Relaxed structures: F-43m ScPtSb(110) on F-43m ScAuSn(110)

1 cell of ScPtSb(110) on 1 of ScAuSn(110), with [1-10] along [1-10]; the film is strained by +1.8% and +1.8% in the plane and −1.3% along its normal. The learned potential PET-MAD placed the film on the substrate, for up to three pairs of terminations. DFT then relaxed up to 6 Å on each side of the interface, with the rest of the substrate held and the rest of the film rigid, and the same atoms of each slab alone.

The interface (10 Au, 10 Pt, 10 Sb, 20 Sc and 10 Sn atoms), relaxed in r2SCAN+rVV10:
60
Lattice="4.5607 0 0 0 6.4499 0 0 0 57.6" pbc="T T F"
Sn 2.275 0.13 7.293
Sc 2.279 3.28 7.624
Au 4.56 4.958 7.574
Sc 0.002 0.005 9.79
Au 2.281 1.576 9.816
Sn 4.559 3.204 9.801
Sn 2.28 0 12.088
Sc 2.28 3.225 12.088
Au 0 4.837 12.088
Sc 0 0 14.368
Au 2.28 1.613 14.368
Sn 0 3.225 14.368
Sn 2.28 0 16.649
Sc 2.28 3.225 16.649
Au 0 4.837 16.649
Sc 0 0 18.929
Au 2.28 1.613 18.929
Sn 0 3.225 18.929
Sn 2.28 0 21.209
Sc 2.28 3.225 21.209
Au 0 4.837 21.209
Sc 0 0 23.49
Au 2.28 1.613 23.49
Sn 0 3.225 23.49
Sc 2.28 3.224 25.765
Au 0 4.831 25.762
Sn 2.281 6.438 25.754
Au 2.28 1.623 28.01
Sc 0 6.441 28.031
Sn 0 3.242 28.055
Sc 2.28 3.294 30.267
Pt 0 4.875 30.258
Sb 2.28 6.447 30.292
Sc 0 0.063 32.481
Pt 2.28 1.661 32.474
Sb 4.56 3.25 32.472
Sb 2.28 0.023 34.682
Sc 2.28 3.285 34.681
Pt 4.56 4.884 34.681
Sc 4.559 0.057 36.888
Pt 2.281 1.663 36.888
Sb 0 3.25 36.889
Sb 2.28 0.025 39.101
Sc 2.279 3.282 39.1
Pt 0.001 4.888 39.101
Sc 4.559 0.057 41.313
Pt 2.281 1.663 41.313
Sb 0 3.25 41.313
Sb 2.28 0.025 43.526
Sc 2.279 3.282 43.525
Pt 0.001 4.888 43.525
Sc 4.559 0.057 45.737
Pt 2.281 1.663 45.738
Sb 0 3.25 45.738
Sb 2.28 0.014 47.938
Pt 4.559 4.904 47.946
Sc 2.282 3.315 47.965
Sc 0.001 0.16 50.044
Pt 2.283 1.744 49.968
Sb 4.559 3.338 50.335

The strained slab of F-43m ScPtSb(110) alone (10 Pt, 10 Sb and 10 Sc atoms), relaxed in r2SCAN+rVV10:
30
Lattice="4.5607 0 0 0 6.4499 0 0 0 33.6" pbc="T T F"
Sb 2.278 0.127 6.695
Sc 2.278 3.378 6.965
Pt 4.558 4.915 7.069
Sc 4.558 0.077 9.038
Pt 2.278 1.707 9.089
Sb 4.558 3.218 9.079
Sb 2.278 0.02 11.262
Sc 2.278 3.293 11.279
Pt 4.558 4.873 11.276
Sc 4.558 0.044 13.476
Pt 2.28 1.65 13.476
Sb 4.559 3.237 13.476
Sb 2.278 0.012 15.688
Sc 2.277 3.269 15.688
Pt 4.56 4.875 15.688
Sc 4.558 0.044 17.9
Pt 2.28 1.65 17.901
Sb 4.559 3.237 17.901
Sb 2.278 0.012 20.113
Sc 2.277 3.269 20.113
Pt 4.56 4.875 20.113
Sc 4.558 0.044 22.325
Pt 2.28 1.65 22.325
Sb 4.559 3.237 22.325
Sb 2.278 0.001 24.525
Pt 4.558 4.891 24.533
Sc 2.28 3.302 24.552
Sc 4.56 0.147 26.631
Pt 2.281 1.731 26.555
Sb 4.557 3.325 26.922
